Relaxed crystal structures

Ga6B (P63/mcm), relaxed in r2SCAN:
{"group": "P6_3/mcm", "cell": {"a": 5.521, "c": 9.338}, "sites": [["Ga", "12k", 0.3493, 0, 0.1119], ["B", "2b", 0, 0, 0]]}

Ga6B (R-3m), relaxed in r2SCAN:
{"group": "R-3m", "cell": {"a": 3.226, "c": 74.807}, "sites": [["B", "6c", 0, 0, 0.3326], ["Ga", "6c", 0, 0, 0.0229], ["Ga", "6c", 0, 0, 0.383], ["Ga", "6c", 0, 0, 0.7422], ["Ga", "6c", 0, 0, 0.1016], ["Ga", "6c", 0, 0, 0.461], ["Ga", "6c", 0, 0, 0.8203]]}

Ga6B (P1), relaxed in r2SCAN:
{"group": "P1", "cell": {"a": 4.416, "b": 4.411, "c": 43.832, "alpha": 89.14, "beta": 87.95, "gamma": 119.7}, "sites": [["B", "1a", 0.429, 0.143, 0.002], ["B", "1a", 0.8648, 0.4232, -0.0096], ["B", "1a", 0.571, 0.563, -0.016], ["B", "1a", 0.2882, 0.7043, 0.9961], ["B", "1a", 0.0108, 0.8708, 0.9905], ["B", "1a", 0.7132, 0.9886, 1.0002], ["Ga", "1a", 1.0666, 1.0742, 0.045], ["Ga", "1a", 1.031, 1.0351, 0.1517], ["Ga", "1a", 0.9771, 0.9888, 0.2555], ["Ga", "1a", 0.9189, 0.9456, 0.3592], ["Ga", "1a", 0.86, 0.9003, 0.463], ["Ga", "1a", 0.8002, 0.8541, 0.5666], ["Ga", "1a", 0.7417, 0.8098, 0.6704], ["Ga", "1a", 0.6861, 0.7662, 0.7741], ["Ga", "1a", 0.6318, 0.7349, 0.8776], ["Ga", "1a", 0.7473, 0.3947, 0.062], ["Ga", "1a", 0.7125, 0.3401, 0.1689], ["Ga", "1a", 0.6572, 0.2939, 0.2727], ["Ga", "1a", 0.5976, 0.2495, 0.3765], ["Ga", "1a", 0.5385, 0.2037, 0.4803], ["Ga", "1a", 0.4798, 0.1586, 0.584], ["Ga", "1a", 0.4206, 1.1141, 0.6876], ["Ga", "1a", 0.3633, 1.0683, 0.7913], ["Ga", "1a", 0.3117, 1.0379, 0.8959], ["Ga", "1a", 0.266, 0.8688, 0.0993], ["Ga", "1a", 0.1958, 0.8247, 0.2036], ["Ga", "1a", 0.1363, 0.779, 0.3074], ["Ga", "1a", 1.0773, 0.7338, 0.4111], ["Ga", "1a", 1.0186, 0.6882, 0.5148], ["Ga", "1a", 0.9599, 0.6438, 0.6185], ["Ga", "1a", 0.9011, 0.599, 0.7223], ["Ga", "1a", 0.8422, 0.5557, 0.8261], ["Ga", "1a", 0.7943, 0.544, 0.9309], ["Ga", "1a", 0.5651, 0.5434, 0.1164], ["Ga", "1a", 0.4957, 0.505, 0.2209], ["Ga", "1a", 0.4382, 0.46, 0.3246], ["Ga", "1a", 0.379, 0.4151, 0.4284], ["Ga", "1a", 0.3199, 0.3689, 0.5321], ["Ga", "1a", 0.2614, 0.3245, 0.6358], ["Ga", "1a", 0.2039, 0.2813, 0.7395], ["Ga", "1a", 0.1514, 0.2441, 0.8432], ["Ga", "1a", 0.1334, 0.2612, 0.9487]]}

Ga6B (P1), relaxed in r2SCAN:
{"group": "P1", "cell": {"a": 4.427, "b": 4.525, "c": 78.818, "alpha": 89.46, "beta": 90.53, "gamma": 121.13}, "sites": [["B", "1a", 0.444, 0.162, 0.0164], ["B", "1a", 0.8865, 0.3135, 0.0194], ["B", "1a", 0.3283, 0.4965, 0.0179], ["B", "1a", 0.7249, 0.5888, 0.026], ["B", "1a", 0.1678, 0.7517, 0.0265], ["B", "1a", 0.605, 0.8989, 0.0287], ["B", "1a", 0.2676, 0.0801, 0.9946], ["B", "1a", 0.722, 0.2745, 0.9965], ["B", "1a", 0.1587, 0.4049, 0.9967], ["B", "1a", 0.5397, 0.4731, 0.9846], ["B", "1a", 0.9896, 0.6756, 0.9881], ["Ga", "1a", 0.7968, 0.6935, 0.0529], ["Ga", "1a", 0.4411, 0.0161, 0.0566], ["Ga", "1a", 0.3858, 0.5344, 0.0791], ["Ga", "1a", 0.7614, 0.2094, 0.0877], ["Ga", "1a", 0.7814, 0.7046, 0.1067], ["Ga", "1a", 0.4028, 0.0175, 0.1167], ["Ga", "1a", 0.4061, 0.5184, 0.1352], ["Ga", "1a", 0.7844, 0.1998, 0.145], ["Ga", "1a", 0.7856, 0.6969, 0.1636], ["Ga", "1a", 0.4102, 0.012, 0.1734], ["Ga", "1a", 0.4119, 0.5082, 0.1921], ["Ga", "1a", 0.7888, 0.1909, 0.2018], ["Ga", "1a", 0.7919, 0.6905, 0.2205], ["Ga", "1a", 0.416, 0.0049, 0.2303], ["Ga", "1a", 0.4178, 0.5019, 0.249], ["Ga", "1a", 0.7949, 0.1849, 0.2588], ["Ga", "1a", 0.7964, 0.6826, 0.2775], ["Ga", "1a", 0.4211, -0.0018, 0.2873], ["Ga", "1a", 0.4226, 0.4963, 0.306], ["Ga", "1a", 0.7997, 0.1778, 0.3158], ["Ga", "1a", 0.8018, 0.6756, 0.3345], ["Ga", "1a", 0.4265, -0.0081, 0.3443], ["Ga", "1a", 0.4284, 0.4899, 0.363], ["Ga", "1a", 0.8057, 0.171, 0.3728], ["Ga", "1a", 0.8077, 0.669, 0.3915], ["Ga", "1a", 0.4323, -0.0136, 0.4013], ["Ga", "1a", 0.4347, 0.4847, 0.42], ["Ga", "1a", 0.812, 0.1649, 0.4298], ["Ga", "1a", 0.8139, 0.6629, 0.4485], ["Ga", "1a", 0.4386, -0.0191, 0.4583], ["Ga", "1a", 0.4404, 0.4789, 0.477], ["Ga", "1a", 0.8178, 0.1589, 0.4868], ["Ga", "1a", 0.8197, 0.6569, 0.5056], ["Ga", "1a", 0.4443, -0.0246, 0.5153], ["Ga", "1a", 0.4458, 0.4731, 0.534], ["Ga", "1a", 0.8232, 0.1526, 0.5439], ["Ga", "1a", 0.8248, 0.6507, 0.5626], ["Ga", "1a", 0.4494, -0.0313, 0.5724], ["Ga", "1a", 0.4515, 0.4666, 0.5911], ["Ga", "1a", 0.8288, 0.1471, 0.6009], ["Ga", "1a", 0.8311, 0.6453, 0.6196], ["Ga", "1a", 0.4557, -0.0373, 0.6294], ["Ga", "1a", 0.4577, 0.4609, 0.6481], ["Ga", "1a", 0.835, 0.1414, 0.6579], ["Ga", "1a", 0.8376, 0.6399, 0.6766], ["Ga", "1a", 0.4624, 0.9568, 0.6864], ["Ga", "1a", 0.4643, 0.4546, 0.7051], ["Ga", "1a", 0.8415, 0.1354, 0.7149], ["Ga", "1a", 0.8425, 0.6332, 0.7337], ["Ga", "1a", 0.4676, 0.9512, 0.7434], ["Ga", "1a", 0.4687, 0.4482, 0.7621], ["Ga", "1a", 0.846, 0.1284, 0.772], ["Ga", "1a", 0.8473, 0.6264, 0.7906], ["Ga", "1a", 0.4717, 0.944, 0.8005], ["Ga", "1a", 0.4734, 0.4422, 0.8191], ["Ga", "1a", 0.8509, 0.1223, 0.8289], ["Ga", "1a", 0.8523, 0.6189, 0.8476], ["Ga", "1a", 0.4768, 0.9384, 0.8575], ["Ga", "1a", 0.4782, 0.4374, 0.8759], ["Ga", "1a", 0.8566, 0.1148, 0.8859], ["Ga", "1a", 0.8628, 0.6139, 0.9043], ["Ga", "1a", 0.4854, 0.9373, 0.9144], ["Ga", "1a", 0.4555, 0.4188, 0.9315], ["Ga", "1a", 0.8486, 0.0905, 0.9431], ["Ga", "1a", 0.816, 0.5698, 0.9598], ["Ga", "1a", 0.454, 0.877, 0.9713]]}

Ga6B (P-1), relaxed in r2SCAN:
{"group": "P-1", "cell": {"a": 4.404, "b": 4.342, "c": 52.502, "alpha": 90.04, "beta": 91.43, "gamma": 119.61}, "sites": [["B", "1a", 0, 0, 0], ["B", "2i", 0.4361, 0.1699, 1.001], ["B", "2i", 0.8461, 0.2803, -0.0048], ["B", "2i", 0.7509, 0.5592, 0.0164], ["Ga", "2i", 0.6014, 0.5504, 0.0548], ["Ga", "2i", -0.0239, 0.2355, 0.067], ["Ga", "2i", 0.0346, 0.7628, 0.0981], ["Ga", "2i", 0.6616, 0.0776, 0.1124], ["Ga", "2i", 0.6604, 0.5765, 0.1426], ["Ga", "2i", 0.0471, 0.2693, 0.1567], ["Ga", "2i", 0.0608, 0.7768, 0.1865], ["Ga", "2i", 0.6873, 0.0907, 0.2006], ["Ga", "2i", 0.7003, 0.5971, 0.2304], ["Ga", "2i", 0.086, 0.2899, 0.2446], ["Ga", "2i", 0.0981, 0.7965, 0.274], ["Ga", "2i", 0.7244, 0.1099, 0.2884], ["Ga", "2i", 0.7367, 0.6162, 0.3178], ["Ga", "2i", 0.1223, 0.3092, 0.3322], ["Ga", "2i", 0.1345, 0.8157, 0.3616], ["Ga", "2i", 0.761, 0.1291, 0.3759], ["Ga", "2i", 0.7719, 0.6348, 0.4053], ["Ga", "2i", 0.1575, 0.3279, 0.4198], ["Ga", "2i", 0.1699, 0.8344, 0.4491], ["Ga", "2i", 0.7959, 0.1477, 0.4635], ["Ga", "2i", 0.8072, 0.6536, 0.4928]]}

Ga6B (P-1), relaxed in r2SCAN:
{"group": "P-1", "cell": {"a": 4.401, "b": 4.45, "c": 65.634, "alpha": 90.46, "beta": 89.54, "gamma": 120.81}, "sites": [["B", "1a", 0, 0, 0], ["B", "2i", 0.5277, 0.3562, 0.9901], ["B", "2i", 0.7405, 0.1656, 1.003], ["B", "2i", 0.8287, 0.5973, 0.0138], ["B", "2i", 0.0652, 0.4156, 0.0236], ["Ga", "2i", 0.8303, 0.5902, 0.0482], ["Ga", "2i", 0.1906, 0.2699, 0.0542], ["Ga", "2i", 0.2397, 0.8143, 0.0804], ["Ga", "2i", 0.8642, 0.1328, 0.091], ["Ga", "2i", 0.8413, 0.6222, 0.1143], ["Ga", "2i", 0.2191, 0.3144, 0.1261], ["Ga", "2i", 0.2154, 0.8167, 0.1489], ["Ga", "2i", 0.8378, 0.1297, 0.1606], ["Ga", "2i", 0.8378, 0.6328, 0.1834], ["Ga", "2i", 0.2126, 0.3206, 0.1951], ["Ga", "2i", 0.2109, 0.8219, 0.2179], ["Ga", "2i", 0.834, 0.1363, 0.2296], ["Ga", "2i", 0.8313, 0.6384, 0.2524], ["Ga", "2i", 0.2063, 0.3257, 0.2642], ["Ga", "2i", 0.2047, 0.8274, 0.287], ["Ga", "2i", 0.8278, 0.1421, 0.2987], ["Ga", "2i", 0.8257, 0.6434, 0.3215], ["Ga", "2i", 0.2007, 0.3307, 0.3332], ["Ga", "2i", 0.1994, 0.8331, 0.356], ["Ga", "2i", 0.8224, 0.1474, 0.3678], ["Ga", "2i", 0.8207, 0.649, 0.3906], ["Ga", "2i", 0.1959, 0.3367, 0.4023], ["Ga", "2i", 0.1939, 0.8383, 0.4251], ["Ga", "2i", 0.8169, 0.1524, 0.4368], ["Ga", "2i", 0.815, 0.6538, 0.4596], ["Ga", "2i", 0.1902, 0.3412, 0.4713], ["Ga", "2i", 0.1885, 0.8431, 0.4941]]}

Ga6B (C2/m), relaxed in r2SCAN:
{"group": "C2/m", "cell": {"a": 97.453, "b": 4.511, "c": 4.447, "beta": 91.83}, "sites": [["Ga", "4i", 0.0122, 0, 0.0932], ["Ga", "4i", 0.0269, 0, 0.6033], ["Ga", "4i", 0.0513, 0, 0.4518], ["Ga", "4i", 0.066, 0, 0.9621], ["Ga", "4i", 0.0903, 0, 0.1486], ["Ga", "4i", 0.1051, 0, 0.659], ["Ga", "4i", 0.1294, 0, 0.5069], ["Ga", "4i", 0.1442, 0, 0.0171], ["Ga", "4i", 0.1686, 0, 0.2012], ["Ga", "4i", 0.1835, 0, 0.7107], ["Ga", "4i", 0.2079, 0, 0.5647], ["Ga", "4i", 0.2228, 0, 0.083], ["Ga", "4i", 0.2782, 0, 0.267], ["Ga", "4i", 0.2925, 0, 0.7796], ["Ga", "4i", 0.3168, 0, 0.9554], ["Ga", "4i", 0.3315, 0, 0.4657], ["Ga", "4i", 0.3558, 0, 0.314], ["Ga", "4i", 0.3705, 0, 0.8247], ["Ga", "4i", 0.3949, 0, 0.0103], ["Ga", "4i", 0.4097, 0, 0.5205], ["Ga", "4i", 0.434, 0, 0.3685], ["Ga", "4i", 0.4487, 0, 0.8787], ["Ga", "4i", 0.4731, 0, 0.0656], ["Ga", "4i", 0.4878, 0, 0.576], ["B", "4i", 0.2447, 0, 0.0857], ["B", "4i", 0.2578, 0, 0.3963], ["B", "8j", 0.2487, 0.3154, 0.2836]]}

Ga6B (Pma2), relaxed in r2SCAN:
{"group": "Pma2", "cell": {"a": 4.507, "b": 4.473, "c": 48.548}, "sites": [["B", "2c", 0.25, 0.6228, 0.015], ["B", "2c", 0.25, 0.9182, 0.9912], ["B", "4d", 0.5669, 0.688, 0.9942], ["Ga", "2c", 0.25, 0.6717, 0.0577], ["Ga", "2c", 0.25, 0.1741, 0.0868], ["Ga", "2c", 0.25, 0.3323, 0.1358], ["Ga", "2c", 0.25, 0.8333, 0.1654], ["Ga", "2c", 0.25, 0.6655, 0.2141], ["Ga", "2c", 0.25, 0.1652, 0.2436], ["Ga", "2c", 0.25, 0.3347, 0.2924], ["Ga", "2c", 0.25, 0.8348, 0.3219], ["Ga", "2c", 0.25, 0.6649, 0.3707], ["Ga", "2c", 0.25, 0.1648, 0.4001], ["Ga", "2c", 0.25, 0.3348, 0.4489], ["Ga", "2c", 0.25, 0.8348, 0.4784], ["Ga", "2c", 0.25, 0.665, 0.5272], ["Ga", "2c", 0.25, 0.1651, 0.5567], ["Ga", "2c", 0.25, 0.3355, 0.6054], ["Ga", "2c", 0.25, 0.8354, 0.6349], ["Ga", "2c", 0.25, 0.6649, 0.6836], ["Ga", "2c", 0.25, 0.1649, 0.7131], ["Ga", "2c", 0.25, 0.3355, 0.7618], ["Ga", "2c", 0.25, 0.8352, 0.7912], ["Ga", "2c", 0.25, 0.6651, 0.8399], ["Ga", "2c", 0.25, 0.1664, 0.8693], ["Ga", "2c", 0.25, 0.317, 0.9185], ["Ga", "2c", 0.25, 0.8083, 0.9478]]}

Ga6B (Pm-3m), relaxed in r2SCAN:
{"group": "Pm-3m", "cell": {"a": 9.069}, "sites": [["B", "6e", 0.1345, 0, 0], ["Ga", "6e", 0.3608, 0, 0], ["Ga", "12i", 0, 0.3296, 0.3296], ["Ga", "12j", 0.5, 0.2059, 0.2059], ["Ga", "6f", 0.2732, 0.5, 0.5]]}

Ga6B (C2/m), relaxed in r2SCAN:
{"group": "C2/m", "cell": {"a": 8.419, "b": 2.788, "c": 44.146, "beta": 91.47}, "sites": [["Ga", "4i", 0.0262, 0, 0.0529], ["Ga", "4i", 0.1005, 0, 0.2635], ["Ga", "4i", 0.1278, 0, 0.4199], ["Ga", "4i", 0.1317, 0, 0.555], ["Ga", "4i", 0.159, 0, 0.7101], ["Ga", "4i", 0.188, 0, 0.8679], ["Ga", "4i", 0.2401, 0, 0.9738], ["Ga", "4i", 0.3503, 0, 0.342], ["Ga", "4i", 0.3328, 0, 0.1845], ["Ga", "4i", 0.4007, 0, 0.7887], ["Ga", "4i", 0.3831, 0, 0.6319], ["Ga", "4i", 0.4541, 0, 0.8947], ["B", "4i", 0.2147, 0, 0.5082], ["B", "4i", 0.404, 0, 0.4967]]}
